Relaxed surfaces of Mg14AlSb (P-6m2)

Miller indices refer to the conventional cell with roughly a = 6.3 Å, c = 10.3 Å. A slab's termination, or an adsorbate's site, needn't be the most stable one. Unless it was free, the lattice is the bulk crystal's, which may come from another functional.

A (0001) slab (1 Al, 14 Mg and 1 Sb atoms), relaxed in r2SCAN with the first 8 atoms held:
16
Lattice="6.2989 0 0 -3.1494 5.455 0 0 0 22.0392" pbc="T T F"
Mg 1.569 0.906 9.733
Mg 4.73 0.906 9.733
Al 0 3.637 9.733
Mg 3.149 3.643 9.733
Mg 0 0 12.305
Mg -1.574 2.728 12.255
Mg 1.574 2.728 12.255
Mg 0 5.454 12.255
Mg 0 0 7.155
Mg -1.539 2.748 7.244
Mg 1.539 2.748 7.244
Mg 0 5.414 7.244
Sb 0 3.637 14.753
Mg 1.583 0.914 14.865
Mg 4.716 0.914 14.865
Mg 3.149 3.627 14.865

A (10-10) slab (2 Al, 28 Mg and 2 Sb atoms), relaxed in r2SCAN with the first 16 atoms held:
32
Lattice="6.2989 0 0 0 10.2933 0 0 0 23.4193" pbc="T T F"
Mg 1.58 0 9.897
Mg 4.719 0 9.897
Mg 1.578 5.147 9.896
Mg 4.721 5.147 9.896
Mg 0 2.523 10.804
Mg 3.149 2.573 10.803
Mg 3.149 7.721 10.803
Mg 0 7.77 10.804
Al 0 0 12.621
Mg 3.149 0 12.615
Sb 0 5.147 12.621
Mg 3.149 5.147 12.617
Mg 1.574 2.523 13.53
Mg 4.725 2.523 13.53
Mg 1.574 7.77 13.53
Mg 4.725 7.77 13.53
Mg 0 0 7.198
Mg 0 5.147 7.187
Sb 3.149 5.147 7.198
Al 3.149 0 7.446
Mg 1.574 2.554 7.967
Mg 4.725 2.554 7.967
Mg 1.574 7.74 7.967
Mg 4.725 7.74 7.967
Mg 1.551 0 15.368
Mg 4.748 0 15.368
Mg 1.556 5.147 15.43
Mg 4.743 5.147 15.43
Mg 0 2.57 16.248
Mg 3.149 2.564 16.195
Mg 0 7.723 16.248
Mg 3.149 7.729 16.195

A (10-11) slab (3 Al, 42 Mg and 3 Sb atoms), relaxed in r2SCAN with the first 16 atoms held:
48
Lattice="6.2989 0 0 3.1494 11.6494 0 0 0 26.7967" pbc="T T F"
Mg 1.576 5.589 12.025
Mg 4.723 5.589 12.025
Mg 3.149 11.324 11.98
Mg 6.299 11.368 12.002
Mg 1.578 2.418 12.406
Mg 4.721 2.418 12.406
Al 3.149 8.244 12.404
Mg 6.299 8.247 12.398
Mg 3.149 4.268 14.413
Mg 6.299 4.311 14.437
Mg 4.723 10.047 14.388
Mg 7.875 10.047 14.388
Mg 3.149 1.144 14.811
Sb 6.299 1.142 14.814
Mg 4.719 6.965 14.817
Mg 7.879 6.965 14.817
Mg 3.149 2.14 7.093
Mg 6.299 2.3 7.131
Mg 4.733 8.19 7.172
Mg 7.865 8.19 7.172
Mg 1.593 4.919 7.5
Mg 4.706 4.919 7.5
Mg 3.149 10.801 7.525
Al 6.299 10.715 7.805
Mg 1.559 0.958 9.543
Mg 4.74 0.958 9.543
Mg 6.299 6.812 9.51
Mg 3.149 6.824 9.551
Sb 3.149 3.715 10.015
Mg 6.299 3.698 9.977
Mg 4.715 9.482 10.047
Mg 7.883 9.482 10.047
Mg 1.576 3.004 16.845
Mg 4.723 3.004 16.845
Mg 3.149 8.803 16.802
Mg 6.299 8.761 16.803
Mg 3.149 5.678 17.208
Al 6.299 5.674 17.263
Mg 4.72 11.487 17.253
Mg 7.877 11.487 17.253
Mg 4.711 7.454 19.225
Mg 7.886 7.454 19.225
Mg 3.149 1.627 19.289
Mg 6.299 1.721 19.299
Mg 1.561 4.381 19.615
Mg 4.738 4.381 19.615
Sb 6.299 9.98 19.576
Mg 3.149 10.214 19.591

A (20-21) slab (4 Al, 56 Mg and 4 Sb atoms), relaxed in r2SCAN with the first 24 atoms held:
64
Lattice="6.2989 0 0 3.1494 21.2971 0 0 0 25.1061" pbc="T T F"
Mg 1.578 3.81 11.123
Mg 4.721 3.81 11.123
Sb 3.149 14.459 11.121
Mg 6.299 14.46 11.117
Mg 6.299 1.041 11.329
Mg 3.149 1.09 11.34
Mg 4.723 11.69 11.327
Mg 7.875 11.69 11.327
Mg 1.58 8.785 12.442
Mg 4.719 8.785 12.442
Al 3.149 19.434 12.439
Mg 6.299 19.436 12.433
Mg 3.149 6.066 12.659
Mg 6.299 6.114 12.673
Mg 4.723 16.763 12.671
Mg 7.875 16.763 12.671
Mg 3.149 3.113 13.754
Sb 6.299 3.112 13.757
Mg 4.721 13.76 13.759
Mg 7.877 13.76 13.759
Mg 1.574 0.343 13.963
Mg 4.725 0.343 13.963
Mg 3.149 11.039 13.977
Mg 6.299 10.991 13.965
Mg 3.149 20.757 7.316
Mg 4.725 18.165 7.386
Mg 7.872 18.165 7.386
Al 6.299 20.728 7.589
Mg 4.708 15.072 8.41
Mg 7.89 15.072 8.41
Sb 3.149 4.498 8.547
Mg 6.299 4.498 8.517
Mg 1.574 1.77 8.623
Mg 4.725 1.77 8.623
Mg 3.149 12.276 8.631
Mg 6.299 12.459 8.65
Mg 6.299 9.51 9.734
Mg 1.575 6.836 9.922
Mg 4.724 6.836 9.922
Al 3.149 9.49 9.986
Mg 3.149 17.383 10
Mg 6.299 17.357 9.954
Mg 4.702 20.072 9.957
Mg 7.896 20.072 9.957
Mg 3.149 8.109 15.076
Al 6.299 8.125 15.115
Mg 4.711 18.71 15.12
Mg 7.887 18.71 15.12
Mg 1.562 5.447 15.257
Mg 4.737 5.447 15.257
Mg 3.149 16.033 15.327
Mg 6.299 15.946 15.36
Sb 6.299 12.859 16.392
Mg 3.149 13.062 16.352
Mg 1.563 2.437 16.492
Mg 4.736 2.437 16.492
Mg 1.584 10.319 16.616
Mg 4.715 10.319 16.616
Mg 3.149 21.003 16.609
Mg 6.299 21.032 16.557
Mg 1.546 7.436 17.689
Mg 4.753 7.436 17.689
Mg 3.149 4.774 17.846
Mg 6.299 4.761 17.931
